Relaxed point defects in TeO2 (P41212)

Each is one defect in a periodic cell, named by the atoms that it adds and removes. Nearby atoms may have rearranged, and its site needn't be the most stable one. Unless it was free, the lattice is the bulk crystal's, which may come from another functional.

Y in place of one Te atom (O32Te15Y, charge -1), loosely relaxed in r2SCAN:
48
Lattice="-9.6892 0 0 0 -9.6892 0 -4.8446 -4.8446 7.7042" pbc="T T T"
Te -9.515 -4.728 0.017
Te -4.679 -4.679 0
Y -0.086 -0.086 0
O -8.055 -6.058 0.522
O -7.968 -1.299 0.508
O -2.928 -1.072 0.467
O -3.122 -5.954 0.586
O -4.184 -8.392 1.395
O -4.158 -3.466 1.351
O -8.984 -8.456 1.542
O -8.963 -3.647 1.459
Te -7.573 -7.267 1.932
Te -7.362 -2.329 1.919
Te -2.519 -2.267 1.888
Te -2.575 -7.114 1.971
O -10.807 -10.376 2.306
O -10.904 -5.548 2.42
O -6.126 -10.33 2.46
O -6.084 -5.475 2.488
O -8.499 -11.478 3.332
O -3.639 -11.371 3.281
O -8.519 -6.58 3.43
O -3.671 -6.571 3.4
Te -9.742 -9.857 3.823
Te -4.971 -9.815 3.852
Te -9.816 -4.972 3.851
Te -5.013 -4.898 3.882
O -11.415 -8.514 4.304
O -11.424 -3.674 4.275
O -6.527 -8.483 4.424
O -6.632 -3.653 4.373
O -5.484 -10.968 5.246
O -10.318 -10.927 5.218
O -10.392 -6.058 5.285
O -5.532 -5.962 5.399
Te -11.957 -7.42 5.734
Te -12.112 -12.416 5.772
Te -7.17 -12.207 5.787
Te -7.112 -7.362 5.817
O -13.301 -4.139 6.161
O -8.494 -4.116 6.246
O -13.237 -9.027 6.31
O -8.31 -9.003 6.353
O -10.798 -7.966 7.119
O -10.905 -12.898 7.182
O -6.143 -12.813 7.198
O -5.917 -7.772 7.238
Te -9.575 -14.36 7.687

Y in place of one Te atom (O32Te15Y, charge +1), loosely relaxed in r2SCAN:
48
Lattice="-9.6892 0 0 0 -9.6892 0 -4.8446 -4.8446 7.7042" pbc="T T T"
Te -9.521 -4.707 0.032
Te -4.647 -4.72 0.025
Y -0.307 -0.353 0.155
O -8.165 -6.145 0.534
O -8.04 -1.27 0.477
O -2.837 -1.068 0.537
O -3.072 -5.96 0.59
O -4.19 -8.374 1.426
O -4.181 -3.464 1.375
O -8.935 -3.647 1.482
O -9.135 -8.56 1.729
Te -7.664 -7.338 1.932
Te -2.567 -2.356 1.927
Te -7.34 -2.304 1.859
Te -2.563 -7.113 1.991
O -6.083 -10.286 2.329
O -10.734 -10.486 2.38
O -6.036 -5.572 2.47
O -10.933 -5.543 2.454
O -3.622 -11.327 3.299
O -8.348 -11.432 3.39
O -8.536 -6.554 3.439
O -3.624 -6.625 3.448
Te -4.975 -9.741 3.744
Te -9.686 -9.796 3.788
Te -9.816 -5.017 3.874
Te -5.011 -4.974 3.876
O -11.378 -8.598 4.311
O -6.621 -3.657 4.253
O -6.566 -8.485 4.377
O -11.579 -3.733 4.415
O -5.53 -10.929 5.109
O -10.28 -11.029 5.203
O -10.369 -6.105 5.305
O -5.564 -5.999 5.412
Te -7.078 -12.134 5.592
Te -11.864 -12.104 5.705
Te -11.935 -7.48 5.745
Te -7.12 -7.384 5.8
O -4.483 -13.346 6.342
O -13.213 -9.08 6.318
O -8.29 -9.054 6.366
O -8.315 -4.056 6.351
O -5.722 -12.808 6.935
O -10.786 -8.01 7.135
O -10.952 -12.923 7.154
O -5.906 -7.737 7.247
Te -9.499 -14.33 7.684

Y in place of one Te atom (O32Te15Y, charge +3), loosely relaxed in r2SCAN:
48
Lattice="-9.6892 0 0 0 -9.6892 0 -4.8446 -4.8446 7.7042" pbc="T T T"
Te -4.756 -4.756 0
Y -0.502 -0.502 0.001
Te -9.447 -4.733 0.081
O -8.118 -1.107 0.494
O -2.996 -1.144 0.47
O -3.03 -5.798 0.564
O -8.226 -6.239 0.801
O -4.253 -8.17 1.243
O -8.967 -3.559 1.486
O -4.328 -3.588 1.457
Te -2.684 -2.436 1.858
Te -7.427 -2.153 1.87
Te -2.619 -6.977 1.951
O -10.906 -10.487 2.213
Te -7.487 -7.247 2.221
O -6.109 -10.289 2.411
O -9.029 -8.76 2.421
O -10.769 -5.641 2.39
O -6.003 -5.643 2.553
O -3.675 -11.425 3.31
O -8.487 -11.273 3.42
O -3.596 -6.254 3.47
Te -9.883 -9.911 3.646
O -8.357 -6.487 3.691
Te -4.995 -9.838 3.856
Te -9.783 -4.939 3.852
O -11.331 -3.512 4.014
Te -5.068 -5.039 4.06
O -11.1 -8.441 4.234
O -6.431 -3.643 4.286
O -6.581 -8.518 4.397
O -10.487 -10.848 5.153
O -5.446 -10.954 5.298
O -10.487 -5.925 5.314
O -3.915 -4.184 5.283
Te -12.094 -12.332 5.484
O -5.64 -6.061 5.494
Te -6.996 -12.276 5.837
Te -11.823 -7.463 5.753
Te -7.281 -7.527 5.848
O -8.433 -9.171 6.247
O -8.405 -4.122 6.22
O -13.016 -9.097 6.464
O -11.086 -13.071 6.905
O -10.643 -7.875 7.14
O -5.952 -12.963 7.215
O -5.992 -7.838 7.238
Te -9.578 -14.288 7.625

Y in place of one Te atom (O32Te15Y, atomic moments summing to 0.9 μB), loosely relaxed in r2SCAN:
48
Lattice="-9.6892 0 0 0 -9.6892 0 -4.8446 -4.8446 7.7042" pbc="T T T"
Te -9.518 -4.732 0.012
Te -4.679 -4.681 0.001
Y -0.108 -0.082 0.014
O -7.972 -1.277 0.48
O -2.953 -1.095 0.476
O -8.107 -6.14 0.555
O -3.129 -5.926 0.608
O -4.184 -8.392 1.401
O -8.935 -3.658 1.447
O -4.193 -3.458 1.359
O -8.973 -8.548 1.706
Te -7.369 -2.301 1.899
Te -2.551 -2.305 1.893
Te -7.541 -7.268 1.987
Te -2.576 -7.105 1.976
O -10.842 -10.361 2.256
O -6.111 -10.331 2.448
O -10.883 -5.558 2.423
O -6.1 -5.548 2.518
O -8.521 -11.426 3.302
O -3.628 -11.392 3.318
O -3.654 -6.573 3.425
O -8.503 -6.599 3.477
Te -9.786 -9.84 3.751
Te -4.972 -9.818 3.854
Te -9.798 -4.99 3.855
Te -5.023 -4.919 3.9
O -11.395 -8.485 4.259
O -11.419 -3.678 4.255
O -6.53 -8.47 4.404
O -6.622 -3.656 4.373
O -10.445 -10.905 5.16
O -5.499 -10.963 5.252
O -10.401 -6.055 5.294
O -5.516 -5.95 5.443
Te -12.042 -12.402 5.746
Te -11.946 -7.422 5.726
Te -7.155 -12.206 5.789
Te -7.119 -7.382 5.825
O -13.339 -4.043 6.131
O -13.212 -9.065 6.311
O -8.316 -9.023 6.339
O -8.469 -4.13 6.26
O -10.787 -7.972 7.105
O -10.891 -12.909 7.159
O -6.127 -12.799 7.21
O -5.922 -7.805 7.241
Te -9.542 -14.379 7.7

Y in place of one Te atom (O32Te15Y, charge +2, atomic moments summing to 0.8 μB), loosely relaxed in r2SCAN:
48
Lattice="-9.6892 0 0 0 -9.6892 0 -4.8446 -4.8446 7.7042" pbc="T T T"
Te -9.479 -4.716 0.01
O -7.761 -5.871 0.418
O -3.139 -5.958 0.549
O -2.975 -1.161 0.465
O -8.722 -8.421 0.623
O -8.181 -1.303 0.557
O -4.108 -8.449 1.428
O -4.206 -3.519 1.398
O -9.044 -3.676 1.506
Te -7.233 -6.946 1.887
Te -2.639 -2.38 1.909
Te -7.443 -2.314 1.915
Te -2.612 -7.063 1.985
O -10.789 -10.331 2.257
O -6.15 -10.372 2.429
O -11.137 -5.404 2.53
O -6.114 -5.424 2.497
O -8.674 -6.63 3.032
O -3.646 -11.426 3.337
O -8.538 -11.469 3.38
O -3.815 -6.597 3.371
Te -9.744 -9.835 3.743
Te -5.016 -9.862 3.85
Te -9.855 -5.011 3.85
Te -4.99 -4.902 3.955
O -11.44 -8.66 4.329
O -6.624 -3.697 4.318
O -6.58 -8.494 4.364
O -11.475 -3.831 4.668
O -10.267 -10.959 5.201
O -10.248 -6.293 5.171
O -5.525 -10.998 5.27
O -5.486 -5.946 5.443
Te -11.908 -7.457 5.714
Te -7.157 -12.29 5.782
Te -11.79 -12.076 5.812
Te -7.223 -7.486 5.791
O -8.521 -4.201 6.193
O -8.363 -9.051 6.302
O -13.295 -8.952 6.271
O -13.268 -13.565 7.078
O -6.149 -13.028 7.142
O -10.803 -7.985 7.151
O -6.006 -7.821 7.236
O -10.717 -12.607 7.281
Te -9.559 -14.324 7.69
Te -9.552 -9.552 7.702
Y -5.345 -5.346 7.702
